Relaxed structures: amorphous Al63Zr22Ti15 oxide

A learned potential made each cell by melting and quenching, and DFT then relaxed it at 0 K.

A cell of the glass, with its volume free (Al24O64Ti6Zr8), relaxed in r2SCAN+rVV10:
102
Lattice="10.4305 0 0 0 10.4305 0 0 0 10.4305" pbc="T T T"
Al 4.599 1.894 0.184
Al 9.736 6.268 0.444
O 1.696 10.234 0.504
O 5.25 6.696 0.683
O 8.018 6.78 0.68
O 6.118 1.011 0.827
O 1.4 2.554 0.946
Al 5.793 4.964 0.92
O 2.651 7.619 0.889
O 4.684 3.525 0.966
Ti 3.479 9.56 1.137
Al 1.209 4.303 1.164
Al 8.44 3.403 1.302
O 9.849 4.484 1.299
Ti 7.084 8.06 1.309
O 8.416 9.398 1.251
O 3.698 0.936 1.433
Zr 0.055 9.268 1.591
O 7.189 4.504 1.942
O 2.668 4.941 1.924
Al 3.818 6.675 2.007
Al 1.939 1.15 2.061
O 10.23 7.161 2.106
O 8.195 1.988 2.337
O 0.188 0.796 2.388
O 4.509 8.556 2.359
Al 6.565 1.284 2.505
Al 3.941 3.853 2.614
O 5.037 5.415 2.763
O 2.236 9.826 2.848
O 2.689 2.339 3.221
O 7.163 7.398 3.243
O 5.375 2.407 3.255
Al 6.926 5.484 3.451
O 2.816 6.999 3.495
O 9.712 9.276 3.525
O 7.099 10.36 3.506
Zr 9.244 0.929 3.879
O 8.678 5.36 4.035
Zr 9.451 7.301 4.024
Zr 3.3 8.835 4.198
O 0.082 2.494 4.286
O 0.998 4.679 4.37
Al 1.727 3.086 4.54
Al 6.888 8.847 4.458
Ti 4.272 2.005 4.608
O 3.609 3.975 4.556
O 4.245 0.222 4.739
Al 1.927 6.079 4.668
Al 9.553 3.955 4.791
O 8.136 2.771 4.954
O 5.228 8.444 5.02
O 6.262 4.938 5.063
O 0.67 7.197 5.231
Al 4.589 5.087 5.549
O 8.291 8.304 5.451
O 9.877 0.375 5.879
O 2.262 1.953 5.863
Al 6.893 3.453 5.927
O 3.231 6.223 5.896
O 2.013 9.34 5.941
O 5.367 2.457 6.031
O 6.894 10.169 6.093
Al 1.188 0.514 6.33
Ti 5.182 9.894 6.33
O 9.828 4.415 6.455
Al 8.635 9.646 6.715
Al 1.051 7.947 6.827
O 4.543 4.58 7.241
O 4.018 0.604 7.342
O 4.456 8.656 7.534
O 10.016 8.727 7.482
O 7.373 3.96 7.565
Al 3.019 5.56 7.588
Zr 3.785 2.633 7.711
O 1.328 6.356 7.698
O 2.219 3.99 7.845
O 6.693 6.966 8.013
O 1.41 0.377 8.127
Zr 0.204 4.567 8.145
Al 3.15 9.813 8.288
O 8.038 10.341 8.276
Al 7.539 5.562 8.49
O 1.896 8.54 8.501
O 5.429 2.275 9.005
O 0.129 2.713 8.968
O 3.556 6.45 9.029
Al 0.28 9.362 8.985
Al 6.876 3.194 9.083
O 9.165 5.624 9.144
Zr 5.298 7.684 9.149
O 3.047 1.914 9.495
Ti 1.13 1.55 9.782
O 6.547 4.782 9.76
Ti 1.927 7.067 9.77
O 4.013 9.505 9.828
O 9.983 0.184 10.056
Zr 7.842 0.298 10.133
O 8.057 2.523 10.179
O 1.052 5.482 10.233
O 0.105 7.946 10.16
O 6.51 8.946 10.201

A cell of the glass, with its volume free (Al24O64Ti5Zr9), relaxed in r2SCAN+rVV10:
102
Lattice="10.4364 0 0 0 10.4364 0 0 0 10.4364" pbc="T T T"
O 3.274 2.553 0.219
O 5.984 1.842 0.332
O 5.062 7.133 0.46
O 0.138 7.79 0.597
O 2.43 10.156 0.689
O 10.055 5.2 0.81
O 2.724 6.821 0.831
Al 3.57 8.451 0.763
O 5.118 9.632 0.874
O 7.097 4.36 1.021
Al 4.025 5.565 1.041
O 7.987 7.279 0.988
Al 8.816 3.968 1.164
Ti 6.497 8.297 1.311
O 9.22 2.221 1.474
O 7.662 9.813 1.666
Zr 1.061 6.27 1.806
O 2.81 4.472 1.889
Al 3.011 2.671 2.015
O 4.146 1.231 2.128
Ti 9.42 8.845 2.073
Zr 6.201 0.883 2.336
O 0.277 9.929 2.371
Al 2.029 10.384 2.416
O 1.587 1.719 2.476
O 4.966 5.329 2.58
O 2.996 8.735 2.554
Al 6.609 4.566 2.699
O 5.98 8.057 2.94
O 10.164 7.298 2.956
O 6.107 2.886 3.052
O 8.666 4.048 3.119
Al 9.211 2.307 3.283
O 1.971 5.914 3.699
O 7.924 1.266 3.846
Ti 3.61 4.981 3.884
O 7.077 5.764 3.947
O 2.979 3.11 4.03
O 8.818 8.981 4.068
O 5.776 0.185 4.222
O 2.333 0.091 4.315
Al 1.721 1.803 4.282
Al 5.969 7.068 4.369
Zr 3.028 8.555 4.54
O 10.434 2.31 4.581
O 4.229 6.849 4.669
Al 9.918 7.726 4.692
Al 8.451 5.05 4.829
O 10.019 5.849 5.018
Zr 6.203 2.534 5.072
O 1.262 7.886 5.091
O 4.892 4.195 5.216
Zr 7.459 10.045 5.235
Al 1.301 6.014 5.394
O 6.57 8.151 5.621
O 7.869 3.588 5.707
O 4.452 1.813 5.935
O 2.518 4.831 5.896
Al 3.41 3.282 5.975
O 1.894 1.995 6.156
O 7.009 1.285 6.424
Al 0.083 2.245 6.396
O 7.872 5.888 6.44
O 9.446 7.998 6.45
O 3.631 9.088 6.572
O 9.903 0.7 6.919
Zr 3.431 0.617 7.062
O 1.408 6.426 7.213
O 10.057 3.624 7.408
O 7.657 9.673 7.382
Zr 7.406 7.588 7.475
Zr 8.058 4.334 7.747
O 3.314 3.41 7.804
Al 2.661 5.177 7.773
Ti 0.055 7.469 7.81
Al 4.004 8.105 8.007
O 3.939 6.335 8.14
Al 6.744 1.255 8.165
O 0.805 9.078 8.191
Ti 9.32 10.09 8.269
O 5.064 0.642 8.391
O 6.544 3.082 8.435
O 5.691 7.98 8.471
O 2.456 0.961 8.808
O 7.026 5.828 8.824
O 9.733 5.866 8.797
O 8.908 8.134 8.942
O 8.232 1.007 9.126
Al 2.304 2.897 9.244
Al 0.047 4.242 9.223
O 1.77 4.687 9.226
Al 5.386 6.288 9.287
O 3.21 8.876 9.37
Al 1.546 9.939 9.582
O 0.621 2.598 9.719
O 8.823 3.562 9.754
O 10.313 0.111 9.921
O 4.855 4.738 10.127
Al 9.563 1.74 10.186
Al 6.152 3.513 10.164
Zr 4.196 0.771 10.331
Al 9.246 6.856 10.268

A cell of the glass, with its volume free (Al24O64Ti6Zr8), relaxed in r2SCAN+rVV10:
102
Lattice="10.5707 0 0 0 10.5707 0 0 0 10.5707" pbc="T T T"
Al 6.058 2.353 0.035
O 7.895 1.981 0.129
O 4.07 5.327 0.293
O 2.662 2.884 0.423
O 9.491 7.273 0.367
Ti 9.254 3.219 0.485
O 4.834 1.151 0.561
O 1.506 5.675 0.646
Al 2.099 9.392 0.714
O 7.844 9.877 0.834
Al 5.795 5.59 0.901
Al 3.124 1.223 1.102
O 6.094 3.797 1.06
Ti 3.212 6.732 1.302
Al 1.692 4.078 1.358
Al 8.82 8.48 1.425
O 1.391 0.4 1.458
O 4.954 7.21 1.595
O 3.581 9.617 1.717
O 0.136 3.49 1.76
O 1.609 7.987 1.826
O 8.444 3.634 2.308
O 9.964 9.211 2.543
O 9.323 1.174 2.617
O 6.47 5.615 2.613
Zr 7.508 0.163 2.786
O 2.68 4.032 2.788
O 7.882 7.906 2.786
Al 0.252 0.218 2.858
O 3.615 1.348 2.887
O 6.515 1.763 2.887
Ti 6.686 3.753 2.995
Al 6.182 7.37 2.963
Al 9.833 2.814 3.14
O 5.829 9.414 3.122
O 3.002 6.511 3.237
Ti 4.123 10.141 3.317
O 0.988 1.873 3.583
Al 1.936 7.872 3.605
Ti 2.64 2.533 3.966
O 4.882 4.001 4.174
Al 3.407 5.065 4.195
O 2.799 9.251 4.297
Zr 9.371 8.456 4.525
O 5.554 7.459 4.618
O 0.134 10.271 4.62
O 7.763 9.794 4.744
O 7.339 3.636 4.77
O 0.734 7.529 4.818
O 9.793 2.837 4.87
Al 6.159 9.099 5.133
O 2.324 3.888 5.182
O 8.65 6.836 5.337
O 4.876 10.295 5.345
O 2.554 1.308 5.497
Al 5.764 3.842 5.749
Zr 0.452 1.33 5.776
O 3.635 5.915 5.831
Al 5.157 6.725 6.275
Zr 8.511 2.847 6.387
O 6.355 5.424 6.392
Zr 3.205 10.298 6.472
O 9.026 0.847 6.557
Al 8.002 5.98 6.666
O 6.57 2.538 6.849
O 4.316 3.478 6.807
Al 2.836 4.542 6.78
O 1.136 5.416 6.804
O 6.164 8.272 6.769
O 9.857 8.72 6.797
Zr 0.845 7.386 6.937
O 0.076 2.735 7.305
O 8.97 4.633 7.257
O 2.628 8.406 7.424
O 1.277 0.272 7.512
Al 8.949 9.988 7.584
Al 5.168 2.269 7.841
O 4.148 0.791 7.903
O 4.798 6.786 8.136
O 8.003 6.856 8.214
Zr 0.227 4.372 8.408
O 2.409 4.235 8.549
Ti 6.439 7.937 8.584
O 7.562 9.427 8.613
O 0.326 6.629 8.834
Al 3.66 7.911 8.813
O 9.405 0.288 9.098
O 6.271 1.006 9.21
O 5.028 3.189 9.346
O 4.942 9.035 9.326
Zr 0.78 0.596 9.427
Al 4.638 0.193 9.588
Al 8.474 6.313 9.841
Al 7.787 0.272 9.875
O 0.055 2.569 9.949
Al 3.553 3.953 9.853
O 9.164 4.693 9.962
O 2.823 0.145 10.082
O 0.672 9.183 10.173
O 2.698 7.76 10.266
O 6.805 6.556 10.352
Al 0.717 7.28 10.478

A cell of the glass, with its volume free (Al24O64Ti6Zr8), relaxed in r2SCAN+rVV10:
102
Lattice="10.3706 0 0 0 10.3706 0 0 0 10.3706" pbc="T T T"
O 5.527 0.05 0.158
O 3.148 4.5 0.277
O 8.516 10.231 0.302
Al 1.256 4.856 0.429
O 4.982 6.56 0.366
O 2.852 9.564 0.397
O 0.39 8.464 0.555
O 6.692 4.528 0.698
O 2.04 6.607 0.929
O 3.746 1.989 1.021
O 9.563 2.458 1.058
Al 6.644 6.348 1.095
Al 3.624 5.866 1.235
O 7.066 1.768 1.266
O 10.047 5.267 1.265
Ti 4.167 0.227 1.413
O 6.525 8.355 1.442
Al 1.193 9.869 1.599
Al 8.692 0.996 1.774
O 1.474 3.769 1.881
Al 6.941 3.304 2.054
Zr 0.139 6.979 2.168
O 9.997 10.33 2.342
O 2.421 0.424 2.541
Ti 2.423 2.357 2.595
O 3.901 5.853 2.936
O 6.617 6.407 2.86
O 8.857 7.822 2.886
Zr 10.016 3.768 2.956
O 8.033 4.351 2.956
Al 7.108 8.258 3.093
O 1.105 8.546 3.136
O 5.046 10.354 3.055
O 8.671 1.903 3.38
O 0.913 2.283 3.707
O 6.166 2.732 3.653
O 3.499 3.098 3.726
O 0.152 5.766 3.839
Al 9.612 9.29 3.783
O 7.785 9.854 3.768
Al 7.175 5.34 4.108
O 3.426 8.226 4.187
Ti 4.52 6.716 4.345
O 5.904 8.064 4.404
Al 1.973 9.292 4.546
Al 4.907 3.469 4.593
Zr 7.327 1.246 4.688
Ti 4.753 9.602 4.722
O 5.612 5.063 4.916
O 0.403 10.228 4.867
O 9.539 3.583 5.093
O 3.136 0.224 5.168
Al 9.794 6.447 5.309
O 9.513 8.18 5.404
O 8.159 5.72 5.481
Zr 0.246 1.873 5.562
O 5.766 0.326 5.911
O 8.774 0.72 6.138
O 3.629 6.093 6.087
O 1.677 8.347 6.143
O 1.83 3.047 6.214
O 4.564 3.103 6.278
O 4.551 8.557 6.466
O 7.403 2.805 6.568
Ti 8.631 4.174 6.631
O 0.022 5.613 6.736
Zr 3.203 1.523 6.798
Al 3.115 7.652 6.852
Zr 0.005 9.412 6.889
O 1.28 0.697 6.998
Al 4.412 4.733 7.03
O 9.892 2.936 7.507
Al 5.399 9.703 7.565
Al 8.118 1.424 7.7
Zr 1.193 4.29 7.699
O 3.824 10.369 8.086
O 3.146 4.303 8.175
O 5.578 5.345 8.262
O 6.773 0.345 8.377
O 8.248 5.045 8.404
O 9.535 0.553 8.491
O 3.153 7.246 8.623
O 5.815 8.255 8.628
O 9.116 8.323 8.604
O 1.227 9.109 8.698
O 2.666 1.913 8.886
Al 4.864 6.822 9.001
Al 9.126 6.513 9.057
Al 2.363 0.149 9.246
O 7.927 2.492 9.225
Al 6.79 4.159 9.248
O 0.562 6.188 9.277
O 5.44 2.86 9.378
O 0.718 3.616 9.614
Ti 9.987 2.148 9.714
Al 1.664 7.613 9.743
Al 9.999 9.63 9.717
Al 3.686 3.084 9.75
Al 6.472 1.473 9.926
Zr 7.129 8.915 10.037
O 7.883 6.894 10.301
O 0.8 0.638 10.356

A cell of the glass, with its volume free (Al24O64Ti5Zr9), relaxed in r2SCAN+rVV10:
102
Lattice="10.4099 0 0 0 10.4099 0 0 0 10.4099" pbc="T T T"
Al 4.386 9.098 0.052
Al 1.205 1.692 0.234
Al 2.176 5.081 0.322
O 5.486 7.794 0.347
O 9.744 2.18 0.397
O 1.391 3.455 0.428
O 2.576 6.932 0.605
O 0.367 8.599 0.619
Al 6.36 2.635 0.981
Al 3.54 1.143 1.275
Al 9.078 8.714 1.257
Ti 10.195 3.682 1.42
O 6.946 0.946 1.523
O 4.678 2.38 1.715
O 8.915 4.945 1.721
O 4.007 9.888 1.664
O 3.478 4.941 1.752
O 1.866 1.288 1.941
O 0.915 5.32 1.904
O 6.598 6.019 1.865
Al 5.983 7.638 1.997
O 7.103 3.202 2.507
O 9.551 10.188 2.472
Zr 2.492 6.601 2.629
O 7.182 8.739 2.57
O 9.541 7.557 2.677
O 10.083 2.598 2.939
Zr 8.29 1.343 3.031
Al 7.414 4.889 2.962
Al 9.982 5.891 3.015
O 4.562 7.623 3.047
Zr 4.411 3.877 3.162
O 2.019 8.629 3.181
Zr 0.118 8.958 3.728
Ti 3.723 9.467 3.654
Zr 1.385 1.836 3.909
O 2.551 3.432 3.92
O 5.902 5.021 4.088
O 8.755 5.19 4.147
O 3.444 5.66 4.239
O 0.967 6.127 4.197
Al 6.843 9.116 4.271
O 5.369 10.129 4.304
O 3.189 0.7 4.377
Al 4.836 6.778 4.688
O 8.031 10.368 4.657
O 0.575 0.257 4.884
O 8.229 2.433 4.869
O 4.976 2.801 5.046
Al 1.974 4.841 4.998
O 6.43 7.636 5.152
O 3.656 8.248 5.267
Al 4.747 1.057 5.512
O 0.591 3.509 5.465
O 10.017 8.402 5.658
Zr 8.901 4.107 5.885
Al 5.71 4.262 5.896
Al 7.946 1.163 6.109
O 4.916 5.92 6.25
O 7.261 5.078 6.401
O 6.266 0.831 6.487
Al 0.255 9.881 6.495
O 2.544 4.594 6.696
Al 9.479 7.34 6.938
O 9.457 0.62 6.991
O 9.931 5.668 7.019
Al 6.336 6.916 6.963
O 2.139 1.818 7.128
Al 1.378 3.339 7.088
Ti 3.479 8.491 7.102
O 4.084 0.212 7.176
O 1.795 9.515 7.217
O 8.02 2.653 7.412
O 5.334 8.463 7.47
O 5.36 3.725 7.617
O 7.875 7.538 7.612
Al 5.772 10.165 7.845
O 2.944 6.976 7.88
Ti 4.013 5.24 7.986
O 0.022 3.348 8.216
Ti 2.54 0.582 8.342
O 10.098 8.366 8.276
O 7.48 10.097 8.422
O 5.688 6.15 8.574
Al 6.84 3.508 8.656
Al 9.915 4.995 8.686
Zr 9.213 1.546 8.839
Al 8.445 8.67 8.992
O 8.224 4.763 9.122
O 0.707 0.758 9.185
O 3.04 9.16 9.334
O 3.271 4.656 9.407
O 0.719 5.808 9.62
Zr 1.36 7.854 9.609
O 7.236 2.017 9.725
O 5.39 10.351 9.695
O 2.951 1.37 10.036
Zr 6.842 6.012 10.192
Al 7.042 0.285 10.254
O 6.132 4.066 10.339
O 8.254 7.543 10.405
O 8.657 9.967 10.384

A cell of the glass, with its volume free (Al24O64Ti6Zr8), relaxed in r2SCAN+rVV10:
102
Lattice="10.3702 0 0 0 10.3702 0 0 0 10.3702" pbc="T T T"
O 9.972 0.21 0.019
O 10.249 4.799 0.022
O 0.828 2.537 0.141
Ti 7.034 6.517 0.062
O 3.304 4.066 0.171
O 6.152 8.233 0.205
Al 1.325 0.831 0.306
O 5.881 2.904 0.261
O 8.685 6.9 0.67
O 8.549 2.471 0.823
Al 4.233 2.643 0.917
Al 8.602 0.704 0.987
O 2.454 8.664 0.989
Ti 5.68 9.976 0.974
O 3.711 6.366 1.087
Al 10.026 3.471 1.181
Ti 7.13 3.815 1.361
O 0.688 6.733 1.372
O 6.166 5.441 1.48
O 4.836 1.14 1.827
O 7.339 10.094 1.795
Al 2.29 7.031 1.911
O 1.716 0.805 2.028
O 8.811 4.661 2.046
Al 9.588 6.367 2.265
Al 4.501 5.375 2.372
O 4.822 9.029 2.39
O 4.429 3.552 2.524
O 9.38 0.558 2.701
O 0.284 2.961 2.876
Zr 2.891 9.747 2.9
O 7.06 3.145 3.129
O 2.743 5.512 3.193
Al 0.535 1.194 3.384
O 9.352 7.75 3.403
O 2.16 7.872 3.502
Al 8.052 9.887 3.48
O 0.08 5.426 3.619
Zr 5.346 1.982 3.718
O 4.914 6.478 3.743
Al 5.397 8.165 3.802
O 7.061 8.423 3.984
O 3.722 0.778 4.135
Zr 8.813 4.023 4.092
Zr 1.542 4.208 4.177
O 1.252 10.144 4.274
O 6.863 0.754 4.351
O 7.809 5.554 4.432
Zr 0.355 8.398 4.76
Al 8.046 7.223 4.881
Ti 3.358 6.667 4.956
O 4.134 8.641 4.957
O 1.53 2.158 5.058
O 8.999 9.838 5.063
O 9.036 2.302 5.34
O 4.381 2.649 5.521
Al 8.081 0.849 5.694
Al 3.053 1.332 5.705
O 2.824 4.947 5.716
O 0.283 4.433 5.845
O 1.777 7.318 5.997
O 9.508 7.406 6.016
O 7.126 7.054 6.387
O 4.434 6.827 6.517
Zr 0.155 2.438 6.838
Al 4.177 8.742 6.782
O 3.561 0.082 6.887
O 7.191 1.003 7.196
Ti 4.343 3.563 7.152
Zr 1.42 5.66 7.24
O 5.882 4.446 7.362
O 10.253 0.627 7.465
Al 5.924 6.29 7.468
Al 8.55 7.329 7.532
O 2.44 2.189 7.642
O 5.741 8.902 7.776
O 8.718 3.099 7.982
O 4.899 2.187 8.237
O 3.131 4.668 8.194
O 8.548 9.026 8.18
O 0.683 3.896 8.254
O 9.768 6.091 8.259
Al 7.079 9.969 8.251
O 3.347 8.332 8.395
Al 3.453 0.728 8.627
O 7.325 6.66 8.665
Zr 6.908 2.553 8.826
Al 10.085 9.817 8.779
Al 9.283 4.469 8.942
O 4.986 6.446 9.131
O 1.832 10.278 9.214
Ti 2.137 3.222 9.325
O 1.894 6.426 9.35
O 0.332 8.251 9.311
Al 4.911 8.301 9.27
Al 2.057 8.501 9.591
O 7.17 0.611 9.761
Al 3.505 5.698 9.784
O 4.59 10.07 9.798
O 7.646 4.492 9.851
Al 0.105 6.598 10.039
O 3.107 1.717 10.171
